Relaxed surfaces of NiCo4Mn4 (P-3m1)

Miller indices refer to the conventional cell with roughly a = 4.1 Å, c = 7.5 Å. A slab's termination, or an adsorbate's site, needn't be the most stable one. Unless it was free, the lattice is the bulk crystal's, which may come from another functional.

A (0001) slab (8 Co, 8 Mn and 2 Ni atoms, net moment 46.2 μB), relaxed in r2SCAN with the first 6 atoms held:
18
Lattice="4.1416 0 0 -2.0708 3.5867 0 0 0 28.2686" pbc="T T F"
Ni 0 0 12.139
Co 0 2.391 13.053
Mn 2.071 1.196 13.664
Mn 0 0 14.605
Co 0 2.391 15.461
Co 2.071 1.196 16.283
Mn 0 0 7.041
Co 0 2.391 8.228
Co 2.071 1.196 8.651
Mn 0 0 9.625
Mn 0 2.391 10.649
Co 2.071 1.196 11.272
Mn 0 0 17.172
Mn 0 2.391 17.985
Co 2.071 1.196 18.643
Ni 0 0 19.773
Co 0 2.391 20.3
Mn 2.071 1.196 21.117

A (01-11) slab (16 Co, 16 Mn and 4 Ni atoms, net moment 94.3 μB), relaxed in r2SCAN:
36
Lattice="4.1416 0 0 -2.0708 8.2816 0 0 0 26.9686" pbc="T T F"
Mn 2.071 5.731 7.07
Mn 0 2.273 7.429
Co 0 7.026 8.173
Co 2.071 3.546 8.457
Ni 0 0.001 8.634
Co 0 4.758 8.825
Co 2.071 1.31 9.058
Mn 2.071 6.071 9.636
Mn 0 2.374 10.032
Mn 0 7.451 10.451
Mn 2.071 3.79 10.837
Co 0 0.224 11.2
Co 0 5.081 11.499
Ni 2.071 1.542 11.829
Co 2.071 6.325 12.222
Co 0 2.916 12.485
Mn 0 7.631 12.987
Mn 2.071 3.914 13.39
Mn 0 0.746 13.579
Mn 0 5.311 13.982
Co 2.071 1.744 14.484
Co 2.071 6.617 14.747
Ni 0 3.118 15.14
Co 0 7.861 15.47
Co 2.071 4.436 15.768
Mn 0 0.87 16.132
Mn 0 5.491 16.518
Mn 2.071 2.286 16.937
Mn 2.071 6.871 17.333
Co 0 3.35 17.91
Co 0 8.184 18.144
Ni 2.071 4.66 18.334
Co 0 1.115 18.512
Co 0 5.916 18.796
Mn 2.071 2.387 19.539
Mn 2.071 7.211 19.898

A (10-11) slab (32 Co, 32 Mn and 8 Ni atoms, net moment 187 μB), relaxed in r2SCAN:
72
Lattice="8.2832 0 0 2.0708 8.2816 0 0 0 27.2116" pbc="T T F"
Mn 4.156 6.4 7.442
Mn 8.257 6.436 7.442
Ni 2.068 8.04 7.499
Mn 8.261 2.211 7.942
Mn 4.153 2.131 7.998
Co 2.071 4.16 8.078
Co 6.207 4.261 8.077
Co 2.103 0.416 8.604
Co 6.185 0.441 8.631
Co 2.069 6.28 8.914
Co 6.206 6.4 8.904
Mn 4.142 4.465 9.301
Mn 8.277 4.493 9.296
Co 2.072 2.487 9.636
Co 6.212 2.527 9.629
Mn 4.137 0.366 9.932
Mn 8.294 0.35 9.894
Ni 4.144 6.727 10.336
Ni 8.277 6.738 10.34
Mn 2.068 4.815 10.832
Mn 6.211 4.888 10.821
Co 4.139 2.692 11.125
Co 8.286 2.698 11.105
Mn 2.07 0.65 11.42
Mn 6.217 0.668 11.4
Co 2.07 7.048 11.811
Co 6.212 7.083 11.863
Co 4.143 4.851 12.132
Co 8.279 4.852 12.137
Mn 6.216 2.949 12.54
Mn 2.068 2.923 12.568
Co 4.149 0.945 12.879
Co 8.277 0.926 12.88
Mn 4.127 7.046 13.169
Mn 8.296 7.065 13.168
Ni 2.07 5.171 13.599
Ni 6.213 5.179 13.613
Mn 4.156 3.304 14.042
Mn 8.27 3.285 14.044
Co 2.063 1.123 14.333
Co 6.218 1.142 14.332
Mn 6.215 7.427 14.644
Mn 2.067 7.401 14.671
Co 4.141 5.498 15.08
Co 8.287 5.498 15.074
Co 2.071 3.267 15.348
Co 6.214 3.302 15.401
Mn 4.143 1.418 15.791
Mn 8.279 1.4 15.811
Co 4.144 7.657 16.086
Co 8.28 7.652 16.107
Mn 2.072 5.462 16.391
Mn 6.216 5.535 16.379
Ni 4.139 3.623 16.875
Ni 8.29 3.612 16.871
Mn 2.076 1.702 17.279
Mn 6.202 1.718 17.318
Co 2.071 7.823 17.583
Co 6.211 7.862 17.576
Mn 4.141 5.884 17.911
Mn 8.29 5.857 17.915
Co 2.078 3.95 18.308
Co 6.214 4.07 18.297
Co 8.31 1.627 18.581
Co 4.11 1.652 18.608
Co 2.076 6.088 19.135
Co 6.212 6.189 19.134
Mn 4.13 8.219 19.214
Mn 8.305 8.138 19.27
Ni 6.216 2.31 19.712
Mn 8.31 3.913 19.769
Mn 4.127 3.95 19.769

A (11-20) slab (20 Co, 20 Mn and 5 Ni atoms, net moment 116.9 μB), relaxed in r2SCAN:
45
Lattice="7.1735 0 0 0 7.4646 0 0 0 22.5632" pbc="T T F"
Mn 4.743 1.502 6.935
Mn 0.108 2.397 6.924
Mn 7.066 5.067 6.924
Mn 2.43 5.963 6.935
Co 2.332 0.991 7.258
Co 2.461 3.329 7.341
Co 4.712 4.136 7.341
Co 4.841 6.473 7.258
Ni 0 0 7.382
Co 6.042 3.288 9.139
Co 1.131 4.177 9.139
Ni 3.587 0 9.218
Co 5.938 0.914 9.184
Mn 1.179 1.577 9.225
Mn 3.646 2.445 9.209
Mn 3.527 5.02 9.209
Mn 5.994 5.888 9.225
Co 1.235 6.55 9.184
Ni 0 0 11.282
Co 2.39 0.953 11.282
Mn 4.798 1.488 11.282
Mn 7.147 2.481 11.282
Co 2.418 3.337 11.282
Co 4.756 4.128 11.282
Mn 0.026 4.984 11.282
Mn 2.376 5.977 11.282
Co 4.784 6.511 11.282
Ni 3.587 0 13.345
Mn 1.179 1.577 13.338
Mn 5.994 5.888 13.338
Co 5.938 0.914 13.379
Mn 3.646 2.445 13.354
Co 6.042 3.288 13.424
Co 1.131 4.177 13.424
Mn 3.527 5.02 13.354
Co 1.235 6.55 13.379
Ni 0 0 15.181
Co 2.461 3.329 15.222
Co 4.712 4.136 15.222
Co 2.332 0.991 15.306
Co 4.841 6.473 15.306
Mn 4.743 1.502 15.628
Mn 0.108 2.397 15.639
Mn 7.066 5.067 15.639
Mn 2.43 5.963 15.628

A (10-12) slab (16 Co, 16 Mn and 4 Ni atoms, net moment 94.5 μB), relaxed in r2SCAN:
36
Lattice="4.1416 0 0 0 10.3528 0 0 0 24.2207" pbc="T T F"
Co 2.071 0.097 7.334
Mn 0 1.681 7.358
Co 2.071 3.857 7.905
Mn 0 6.073 7.855
Mn 0 9.162 7.874
Ni 2.071 7.762 8.317
Co 2.071 1.777 8.878
Mn 0 3.665 9.136
Co 2.071 5.602 9.382
Mn 2.071 9.699 9.69
Co 0 7.644 9.792
Co 0 1.288 10.21
Mn 2.071 3.532 10.73
Ni 0 5.391 10.864
Mn 2.071 7.435 11.05
Co 0 9.424 11.324
Mn 2.071 1.058 11.636
Co 0 2.932 11.866
Co 2.071 5.347 12.354
Mn 0 7.221 12.585
Co 2.071 9.208 12.896
Mn 0 0.844 13.171
Ni 2.071 2.888 13.356
Mn 0 4.747 13.491
Co 2.071 6.991 14.011
Co 2.071 0.635 14.429
Mn 0 8.933 14.531
Co 0 2.677 14.839
Mn 2.071 4.614 15.084
Co 0 6.502 15.342
Ni 0 0.517 15.904
Co 0 4.423 16.316
Mn 2.071 9.47 16.347
Mn 2.071 2.206 16.365
Mn 2.071 6.598 16.862
Co 0 8.182 16.887

A (01-13) slab (24 Co, 24 Mn and 6 Ni atoms, net moment 139.1 μB), relaxed in r2SCAN:
54
Lattice="4.1416 0 0 -2.0708 13.0959 0 0 0 24.7226" pbc="T T F"
Mn 0 2.718 6.936
Mn 2.071 4.437 7.04
Mn 0 11.651 7.065
Mn 2.071 9.836 7.266
Co 0 0.071 7.395
Co 0 5.814 7.447
Ni 2.071 7.173 7.419
Co 0 8.487 7.428
Co 2.071 1.32 7.492
Ni 0 10.176 9.147
Co 2.071 11.59 9.108
Co 0 4.28 9.197
Mn 0 1.481 9.271
Co 2.071 2.915 9.268
Mn 2.071 5.73 9.304
Mn 0 7.231 9.385
Co 2.071 8.612 9.439
Mn 0 12.938 9.408
Mn 2.071 10.315 11.178
Ni 0 0.011 11.275
Co 2.071 1.507 11.274
Mn 0 8.807 11.339
Mn 0 2.823 11.449
Mn 2.071 4.316 11.394
Co 0 5.761 11.386
Co 2.071 7.256 11.371
Co 0 11.606 11.405
Mn 2.071 0.124 13.273
Co 0 4.437 13.318
Co 0 10.282 13.336
Mn 2.071 11.727 13.328
Co 0 1.44 13.449
Ni 2.071 2.936 13.448
Mn 0 7.236 13.384
Co 2.071 8.787 13.352
Mn 2.071 5.728 13.544
Mn 0 3.105 15.315
Co 2.071 7.431 15.284
Mn 0 8.812 15.338
Mn 2.071 10.313 15.419
Co 0 0.032 15.455
Mn 2.071 1.466 15.452
Co 0 11.763 15.525
Co 2.071 4.453 15.615
Ni 0 5.867 15.575
Co 0 1.627 17.23
Co 2.071 2.876 17.328
Co 0 7.556 17.294
Ni 2.071 8.87 17.304
Co 0 10.229 17.276
Mn 2.071 6.207 17.457
Mn 0 4.392 17.658
Mn 2.071 11.606 17.682
Mn 2.071 0.229 17.787

A (20-23) slab (32 Co, 32 Mn and 8 Ni atoms, net moment 188 μB), relaxed in r2SCAN:
72
Lattice="4.1416 0 0 2.0708 18.4029 0 0 0 24.6209" pbc="T T F"
Mn 4.116 0.007 6.967
Mn 2.131 10.149 6.999
Mn 4.085 3.945 7.055
Mn 2.108 14.462 7.11
Co 1.786 6.144 7.4
Co 4.297 8.246 7.432
Co 4.199 12.109 7.414
Co 2.029 2.019 7.539
Ni 4.173 16.135 7.458
Ni 3.981 5.947 8.6
Co 4.182 14.082 8.588
Mn 4.122 18.248 8.634
Co 4.105 1.957 8.672
Mn 2.183 8.128 8.657
Co 4.202 10.188 8.675
Mn 2.129 12.217 8.662
Co 2.083 16.423 8.689
Mn 1.997 4.155 8.753
Mn 2.031 1.934 10.122
Co 4.069 3.932 10.097
Mn 4.217 8.023 10.089
Ni 2.109 14.207 10.124
Mn 4.154 16.095 10.051
Co 6.194 18.305 10.127
Co 2.008 6.153 10.183
Co 2.139 10.16 10.176
Mn 4.204 12.283 10.251
Mn 4.072 5.891 11.494
Mn 4.102 2.012 11.639
Ni 1.999 3.953 11.55
Co 2.108 8.066 11.573
Mn 4.209 10.087 11.604
Co 2.136 12.08 11.564
Mn 2.083 16.207 11.56
Co 4.132 18.256 11.577
Co 4.178 14.258 11.666
Co 2.035 1.812 12.955
Mn 2.003 5.983 13.017
Co 4.105 8.003 13.048
Mn 2.11 14.058 12.982
Co 4.151 16.216 13.044
Co 4.077 3.989 13.056
Mn 2.14 10.179 13.127
Ni 4.213 12.116 13.071
Mn 2.059 18.266 13.061
Mn 2.008 3.787 14.37
Co 4.073 5.91 14.445
Co 4.204 9.917 14.438
Ni 4.103 1.862 14.497
Mn 1.996 8.047 14.532
Co 2.143 12.137 14.524
Mn 4.181 14.136 14.499
Co 2.09 16.168 14.494
Mn 4.13 18.377 14.569
Co 2.011 5.882 15.946
Mn 4.215 11.915 15.868
Co 2.107 14.112 15.949
Co 2.059 18.05 15.932
Co 2.03 1.988 16.033
Mn 4.084 3.853 15.959
Mn 4.03 7.941 15.964
Ni 2.231 10.123 16.021
Mn 4.161 16.225 15.986
Co 4.183 14.051 17.082
Co 2.014 3.96 17.207
Co 1.915 7.824 17.188
Co 4.427 9.926 17.221
Ni 4.11 18.337 17.163
Mn 4.104 1.607 17.511
Mn 4.081 5.921 17.622
Mn 2.128 12.125 17.566
Mn 2.096 16.062 17.654

A (10-13) slab (24 Co, 24 Mn and 6 Ni atoms, net moment 139.4 μB), relaxed in r2SCAN:
54
Lattice="4.1416 0 0 2.0708 13.0959 0 0 0 25.859" pbc="T T F"
Mn 4.142 5.798 7.205
Co 2.071 9.688 7.352
Co 2.071 0.975 7.473
Mn 4.142 2.928 7.627
Mn 4.142 11.505 7.579
Ni 2.071 7.266 7.95
Mn 4.142 8.9 8.309
Co 4.142 0.429 8.49
Co 2.071 4.835 8.455
Co 2.071 11.085 9.161
Mn 2.071 2.489 9.299
Co 4.142 6.752 9.416
Ni 4.142 4.21 9.751
Mn 4.142 12.958 9.762
Mn 2.071 8.644 9.897
Co 4.142 1.803 10.465
Mn 2.071 6.116 10.482
Co 4.142 10.549 10.544
Co 2.071 3.817 11.336
Co 4.142 8.144 11.274
Mn 2.071 12.603 11.314
Ni 2.071 1.283 11.829
Mn 4.142 5.633 11.879
Mn 2.071 10.112 11.964
Mn 4.142 3.139 12.462
Co 4.142 11.927 12.487
Co 2.071 7.622 12.598
Co 2.071 5.142 13.261
Co 4.142 0.837 13.372
Mn 4.142 9.625 13.397
Mn 2.071 2.653 13.895
Mn 4.142 7.131 13.98
Ni 2.071 11.482 14.03
Mn 2.071 0.161 14.545
Co 2.071 8.948 14.523
Co 4.142 4.621 14.585
Co 4.142 2.216 15.315
Mn 2.071 6.649 15.377
Co 4.142 10.962 15.394
Mn 2.071 4.12 15.962
Ni 4.142 8.554 16.108
Mn 2.071 12.902 16.097
Co 4.142 6.012 16.443
Mn 2.071 10.275 16.56
Co 2.071 1.68 16.698
Co 2.071 7.929 17.404
Co 4.142 12.335 17.369
Mn 4.142 3.865 17.55
Ni 2.071 5.498 17.909
Mn 4.142 9.836 18.232
Mn 4.142 1.26 18.28
Co 2.071 11.79 18.386
Co 2.071 3.077 18.507
Mn 4.142 6.966 18.654
